Relaxed structures from a DFT study of C on O's site in SiO2 (P3221)

They can include metastable forms, forms that only their symmetry keeps from distorting, and reference structures, such as a clean host or a free molecule. Many lattices were held, and may come from another functional. Learned potentials proposed many of the starting structures, and made any amorphous part.

A supercell with the defect (1 C, 47 O and 24 Si atoms, net moment 2 μB), relaxed in r2SCAN:
72
Lattice="0 -8.5203 -5.416 0 8.5203 -5.416 9.8384 0 -5.416" pbc="T T T"
O 8.137 0.592 -13.835
O 6.239 -1.133 -13.267
O 8.652 3.081 -13.228
Si 9.686 -4.244 -12.658
Si 7.202 0.008 -12.651
Si 9.591 4.224 -12.584
O 8.773 -3.069 -12.038
O 6.276 1.165 -12.02
O 8.679 5.352 -11.887
O 3.228 -0.608 -11.47
O 8.144 -0.589 -11.484
O 5.742 3.67 -11.499
Si 8.688 -1.97 -10.857
Si 3.782 -1.986 -10.841
Si 6.231 2.277 -10.849
Si 8.715 6.523 -10.774
O 7.664 -6.029 -10.2
O 5.238 -1.732 -10.197
O 7.688 2.482 -10.192
O 2.752 2.562 -10.205
O 2.803 -2.521 -9.672
O 7.695 -2.507 -9.707
O 5.212 1.796 -9.691
O 0.294 1.822 -9.624
O 7.793 6.06 -9.529
Si 6.245 -2.28 -9.055
Si 3.753 2.035 -9.053
Si 8.648 -6.52 -9.018
Si 1.349 -2.274 -9.026
Si 8.68 1.986 -9.014
Si 6.279 6.274 -9.024
O 5.759 -3.709 -8.482
O 0.802 -3.661 -8.41
O 3.209 0.647 -8.445
O 8.157 0.606 -8.365
O 5.702 4.89 -8.423
O 3.855 -5.421 -7.857
O 6.321 -1.198 -7.854
O 3.822 3.138 -7.876
O 8.744 3.125 -7.867
O 1.433 -1.179 -7.838
Si 4.829 -4.271 -7.286
Si 2.357 -0.001 -7.235
Si 7.234 -0.036 -7.203
Si 4.78 4.27 -7.243
O 3.952 -3.046 -6.72
O 6.279 1.102 -6.575
O 3.86 5.423 -6.595
O 1.343 -7.355 -6.542
O 1.395 1.096 -6.549
O 0.759 -4.845 -6.052
O 3.399 -0.562 -6.13
O 0.749 3.596 -6.064
O 5.708 3.623 -6.09
O 8.177 -0.635 -6.033
Si 3.948 -1.959 -5.521
Si 1.282 -6.219 -5.396
Si 1.296 2.231 -5.404
Si 6.206 2.238 -5.427
O 5.426 -1.743 -4.892
O 2.749 2.514 -4.766
O 0.365 6.769 -4.786
O 0.279 -1.706 -4.748
O 5.198 1.737 -4.265
C 2.834 -2.517 -4.227
O 0.302 1.733 -4.232
Si 3.745 1.985 -3.608
Si 1.205 -2.25 -3.53
O 3.178 0.615 -2.967
O 0.615 -3.629 -2.938
O 1.269 -1.124 -2.361
Si 2.259 0.01 -1.777

A supercell with the defect (1 C, 47 O and 24 Si atoms, net moment 2 μB), relaxed in HSE06:
72
Lattice="0 -8.5203 -5.416 0 8.5203 -5.416 9.8384 0 -5.416" pbc="T T T"
O 8.146 0.603 -13.824
O 6.253 -1.126 -13.275
O 8.663 3.093 -13.242
Si 9.69 -4.243 -12.659
Si 7.212 0.008 -12.65
Si 9.602 4.223 -12.584
O 8.78 -3.077 -12.03
O 6.286 1.155 -12.01
O 8.691 5.341 -11.877
O 3.234 -0.621 -11.48
O 8.151 -0.6 -11.492
O 5.75 3.658 -11.511
Si 8.682 -1.977 -10.856
Si 3.777 -1.993 -10.84
Si 6.227 2.271 -10.85
Si 8.712 6.516 -10.775
O 7.65 -6.032 -10.189
O 5.221 -1.73 -10.182
O 7.673 2.48 -10.179
O 2.738 2.575 -10.194
O 2.788 -2.523 -9.684
O 7.676 -2.511 -9.722
O 5.195 1.798 -9.706
O 0.282 1.822 -9.638
O 7.781 6.056 -9.54
Si 6.238 -2.276 -9.055
Si 3.747 2.045 -9.056
Si 8.646 -6.515 -9.019
Si 1.344 -2.269 -9.026
Si 8.675 1.991 -9.014
Si 6.276 6.278 -9.023
O 5.759 -3.7 -8.476
O 0.803 -3.65 -8.403
O 8.16 0.618 -8.353
O 3.206 0.662 -8.444
O 5.702 4.901 -8.415
O 3.863 -5.417 -7.863
O 6.331 -1.192 -7.862
O 3.829 3.147 -7.883
O 8.751 3.134 -7.877
O 1.443 -1.173 -7.846
Si 4.835 -4.273 -7.285
Si 2.366 0 -7.239
Si 7.24 -0.038 -7.202
Si 4.787 4.269 -7.243
O 3.96 -3.059 -6.707
O 6.287 1.09 -6.564
O 3.871 5.413 -6.584
O 1.361 -7.359 -6.532
O 1.407 1.083 -6.537
O 3.413 -0.57 -6.15
O 0.76 -4.854 -6.063
O 0.753 3.58 -6.073
O 5.714 3.609 -6.103
O 8.18 -0.649 -6.043
Si 3.948 -1.96 -5.524
Si 1.28 -6.22 -5.397
Si 1.293 2.222 -5.403
Si 6.202 2.231 -5.427
O 5.414 -1.743 -4.88
O 0.352 6.772 -4.774
O 0.26 -1.709 -4.732
O 2.734 2.512 -4.75
O 5.183 1.739 -4.277
C 2.819 -2.498 -4.241
O 0.286 1.73 -4.244
Si 3.741 1.989 -3.607
Si 1.199 -2.239 -3.525
O 3.186 0.622 -2.958
O 0.632 -3.617 -2.921
O 1.274 -1.112 -2.365
Si 2.268 0.011 -1.775

A supercell with the defect (1 C, 47 O and 24 Si atoms, net moment 2 μB), relaxed in PBEsol:
72
Lattice="0 -8.5203 -5.416 0 8.5203 -5.416 9.8384 0 -5.416" pbc="T T T"
O 8.137 0.572 -13.849
O 6.227 -1.149 -13.251
O 8.637 3.07 -13.214
Si 9.674 -4.242 -12.659
Si 7.195 0.007 -12.65
Si 9.587 4.224 -12.586
O 8.753 -3.053 -12.057
O 6.257 1.176 -12.038
O 8.667 5.369 -11.907
O 3.227 -0.585 -11.452
O 8.139 -0.568 -11.462
O 5.739 3.69 -11.481
Si 8.69 -1.965 -10.854
Si 3.784 -1.979 -10.842
Si 6.235 2.282 -10.849
Si 8.719 6.531 -10.774
O 7.683 -6.019 -10.217
O 5.256 -1.724 -10.212
O 7.708 2.489 -10.209
O 2.771 2.582 -10.223
O 2.82 -2.533 -9.66
O 7.712 -2.522 -9.688
O 5.23 1.785 -9.674
O 0.314 1.813 -9.608
O 7.812 6.045 -9.515
Si 6.246 -2.29 -9.053
Si 3.754 2.03 -9.056
Si 8.653 -6.526 -9.018
Si 1.351 -2.282 -9.025
Si 8.683 1.978 -9.013
Si 6.284 6.265 -9.026
O 5.751 -3.732 -8.498
O 3.197 0.628 -8.472
O 0.797 -3.684 -8.429
O 8.153 0.583 -8.382
O 5.696 4.868 -8.445
O 3.804 3.122 -7.855
O 3.835 -5.437 -7.835
O 1.421 -1.198 -7.815
O 6.303 -1.213 -7.836
O 8.723 3.112 -7.848
Si 4.818 -4.273 -7.283
Si 2.351 -0.002 -7.237
Si 7.224 -0.036 -7.202
Si 4.771 4.271 -7.246
O 3.934 -3.035 -6.732
O 1.33 -7.337 -6.561
O 1.378 1.104 -6.563
O 6.261 1.117 -6.593
O 3.842 5.44 -6.618
O 3.41 -0.536 -6.122
O 5.705 3.647 -6.073
O 0.752 -4.82 -6.034
O 8.173 -0.611 -6.014
O 0.746 3.615 -6.045
Si 3.957 -1.948 -5.52
Si 1.286 -6.208 -5.396
Si 1.3 2.236 -5.402
Si 6.209 2.247 -5.427
O 5.452 -1.73 -4.909
O 0.297 -1.698 -4.759
O 2.769 2.524 -4.782
O 0.382 6.784 -4.797
C 2.852 -2.499 -4.215
O 0.322 1.722 -4.212
O 5.217 1.729 -4.247
Si 3.748 1.978 -3.607
Si 1.212 -2.256 -3.527
O 0.623 -3.653 -2.955
O 3.175 0.591 -2.987
O 1.249 -1.137 -2.337
Si 2.251 0.011 -1.776

A supercell with the defect (1 C, 47 O and 24 Si atoms, net moment 2 μB), relaxed in RPBE:
72
Lattice="0 -8.5203 -5.416 0 8.5203 -5.416 9.8384 0 -5.416" pbc="T T T"
O 8.14 0.555 -13.859
O 6.213 -1.156 -13.243
O 8.637 3.057 -13.201
Si 9.67 -4.243 -12.653
Si 7.188 0.007 -12.651
Si 9.586 4.227 -12.588
O 8.739 -3.048 -12.062
O 6.244 1.186 -12.048
O 8.654 5.38 -11.927
O 5.726 3.703 -11.462
O 3.231 -0.569 -11.443
O 8.135 -0.553 -11.45
Si 8.693 -1.958 -10.851
Si 3.784 -1.975 -10.842
Si 6.236 2.286 -10.845
Si 8.717 6.537 -10.779
O 7.705 -6.009 -10.225
O 5.269 -1.725 -10.227
O 7.721 2.504 -10.218
O 2.792 2.587 -10.232
O 7.727 -2.529 -9.672
O 5.249 1.767 -9.657
O 2.828 -2.537 -9.648
O 0.335 1.797 -9.599
O 7.813 6.035 -9.516
Si 6.248 -2.294 -9.052
Si 3.761 2.017 -9.052
Si 8.665 -6.535 -9.018
Si 1.349 -2.288 -9.023
Si 8.689 1.978 -9.015
Si 6.279 6.259 -9.027
O 5.749 -3.742 -8.496
O 3.196 0.604 -8.484
O 5.691 4.852 -8.452
O 0.797 -3.701 -8.434
O 8.159 0.569 -8.401
O 3.82 -5.446 -7.827
O 1.397 -1.204 -7.803
O 6.286 -1.21 -7.832
O 3.794 3.104 -7.837
O 8.712 3.103 -7.832
Si 4.804 -4.274 -7.277
Si 2.337 -0.001 -7.237
Si 7.221 -0.03 -7.208
Si 4.762 4.268 -7.241
O 3.907 -3.032 -6.738
O 1.325 -7.324 -6.577
O 1.359 1.121 -6.582
O 6.256 1.137 -6.611
O 3.818 5.442 -6.628
O 3.396 -0.521 -6.107
O 5.707 3.669 -6.056
O 0.756 -4.802 -6.017
O 8.174 -0.593 -6.009
O 0.756 3.644 -6.033
Si 3.948 -1.944 -5.519
Si 1.296 -6.203 -5.396
Si 1.308 2.249 -5.406
Si 6.22 2.257 -5.427
O 5.45 -1.724 -4.914
O 0.311 -1.684 -4.771
O 2.79 2.528 -4.799
O 0.387 6.788 -4.804
C 2.857 -2.511 -4.206
O 0.339 1.726 -4.204
O 5.239 1.721 -4.236
Si 3.757 1.969 -3.611
Si 1.214 -2.259 -3.529
O 0.625 -3.669 -2.973
O 3.181 0.571 -3.003
O 1.24 -1.145 -2.327
Si 2.25 0.011 -1.78
